Relaxed surfaces of WB (I41/amd)

Miller indices refer to the conventional cell with roughly a = 3.1 Å, c = 16.9 Å. A slab's termination, or an adsorbate's site, needn't be the most stable one. Unless it was free, the lattice is the bulk crystal's, which may come from another functional.

A (001) slab with H added as an adsorbate (16 B, 1 H and 16 W atoms), relaxed in RPBE with the first 16 atoms held:
33
Lattice="6.3122 0 0 0 6.3122 0 0 0 22.1995" pbc="T T F"
B 0 2.367 6.344
B 3.156 2.367 6.344
B 0 5.523 6.344
B 3.156 5.523 6.344
W 1.578 0.789 6.783
W 4.734 0.789 6.783
W 1.578 3.945 6.783
W 4.734 3.945 6.783
W 0 2.367 8.644
W 3.156 2.367 8.644
W 0 5.523 8.644
W 3.156 5.523 8.644
B 1.578 0.789 9.294
B 4.734 0.789 9.294
B 1.578 3.945 9.294
B 4.734 3.945 9.294
B 1.578 2.367 10.367
B 4.734 2.367 10.396
B 1.578 5.523 10.419
B 4.734 5.523 10.43
W 0.013 0.819 11.056
W 3.143 0.819 11.056
W 0.013 3.915 11.056
W 3.143 3.915 11.056
W 4.734 2.367 12.915
W 1.578 5.523 12.907
W 4.734 5.523 12.903
W 1.578 2.367 13.086
B 3.166 0.777 13.362
B 6.302 0.777 13.362
B 3.166 3.957 13.362
B 6.302 3.957 13.362
H 1.578 2.367 14.802

A (001) slab with H added as an adsorbate (16 B, 1 H and 16 W atoms), relaxed in RPBE with the first 16 atoms held:
33
Lattice="6.3122 0 0 0 6.3122 0 0 0 22.1995" pbc="T T F"
B 0 2.367 6.344
B 3.156 2.367 6.344
B 0 5.523 6.344
B 3.156 5.523 6.344
W 1.578 0.789 6.783
W 4.734 0.789 6.783
W 1.578 3.945 6.783
W 4.734 3.945 6.783
W 0 2.367 8.644
W 3.156 2.367 8.644
W 0 5.523 8.644
W 3.156 5.523 8.644
B 1.578 0.789 9.294
B 4.734 0.789 9.294
B 1.578 3.945 9.294
B 4.734 3.945 9.294
B 1.575 2.362 10.39
B 4.737 2.362 10.39
B 1.575 5.528 10.39
B 4.737 5.528 10.39
W 3.156 0.789 11.044
W 0 3.945 11.042
W 3.156 3.945 11.049
W 0 0.789 11.115
W 1.603 2.39 12.884
W 4.709 2.39 12.884
W 1.603 5.5 12.884
W 4.709 5.5 12.884
B 3.156 0.789 13.347
B 0 3.945 13.331
B 3.156 3.945 13.356
B 0 0.789 13.551
H 0 0.789 14.773

A (001) slab with OH added as an adsorbate (16 B, 1 H, 1 O and 16 W atoms), relaxed in RPBE with the first 16 atoms held:
34
Lattice="6.3122 0 0 0 6.3122 0 0 0 22.1995" pbc="T T F"
B 0 2.367 6.344
B 3.156 2.367 6.344
B 0 5.523 6.344
B 3.156 5.523 6.344
W 1.578 0.789 6.783
W 4.734 0.789 6.783
W 1.578 3.945 6.783
W 4.734 3.945 6.783
W 0 2.367 8.644
W 3.156 2.367 8.644
W 0 5.523 8.644
W 3.156 5.523 8.644
B 1.578 0.789 9.294
B 4.734 0.789 9.294
B 1.578 3.945 9.294
B 4.734 3.945 9.294
B 1.577 2.365 10.393
B 4.736 2.364 10.393
B 1.577 5.524 10.389
B 4.735 5.524 10.389
W 3.156 0.785 11.049
W 3.157 3.949 11.043
W 0 0.785 11.103
W -0.001 3.948 11.051
W 1.595 2.38 12.876
W 4.717 2.38 12.876
W 1.596 5.51 12.88
W 4.716 5.51 12.88
B 3.156 3.943 13.321
B 3.156 0.793 13.353
B 0 3.942 13.356
B 0 0.788 13.713
O 6.31 0.644 15.134
H 0.002 1.493 15.613

A (001) slab (16 B and 16 W atoms), relaxed in RPBE with the first 16 atoms held:
32
Lattice="6.3122 0 0 0 6.3122 0 0 0 22.1995" pbc="T T F"
B 0 2.367 6.344
B 3.156 2.367 6.344
B 0 5.523 6.344
B 3.156 5.523 6.344
W 1.578 0.789 6.783
W 4.734 0.789 6.783
W 1.578 3.945 6.783
W 4.734 3.945 6.783
W 0 2.367 8.644
W 3.156 2.367 8.644
W 0 5.523 8.644
W 3.156 5.523 8.644
B 1.578 0.789 9.294
B 4.734 0.789 9.294
B 1.578 3.945 9.294
B 4.734 3.945 9.294
B 1.579 2.369 10.405
B 4.733 2.369 10.405
B 1.578 5.524 10.404
B 4.735 5.525 10.405
W 0 0.789 11.054
W 3.156 0.789 11.053
W -0.001 3.946 11.052
W 3.157 3.947 11.054
W 1.578 2.369 12.92
W 4.734 2.369 12.92
W 1.578 5.525 12.92
W 4.734 5.524 12.92
B 0 0.79 13.362
B 3.156 0.791 13.355
B 0 3.947 13.355
B 3.156 3.946 13.363
